Relaxed structures from a DFT study of a free-standing 0.62 nm thick (111) film of NiSi2 (Fm-3m); 6 atomic layers, both faces Si-terminated and cut 0.78 Å above the next Ni layer

They can include metastable forms, forms that only their symmetry keeps from distorting, and reference structures, such as a clean host or a free molecule. Many lattices were held, and may come from another functional.

A film (2 Ni and 4 Si atoms), relaxed in PBEsol:
6
Lattice="3.8064 0 0 1.9032 3.2965 0 0 0 19.7" pbc="T T F"
Si 0 0 7.637
Ni 3.806 2.198 8.329
Si 1.903 1.099 9.043
Si 3.806 2.198 10.657
Ni 1.903 1.099 11.371
Si 0 0 12.063

A film (2 Ni and 4 Si atoms), relaxed in r2SCAN:
6
Lattice="3.8064 0 0 1.9032 3.2965 0 0 0 19.7" pbc="T T F"
Si 0 0 7.645
Ni 3.806 2.198 8.339
Si 1.903 1.099 9.034
Si 3.806 2.198 10.666
Ni 1.903 1.099 11.361
Si 0 0 12.055
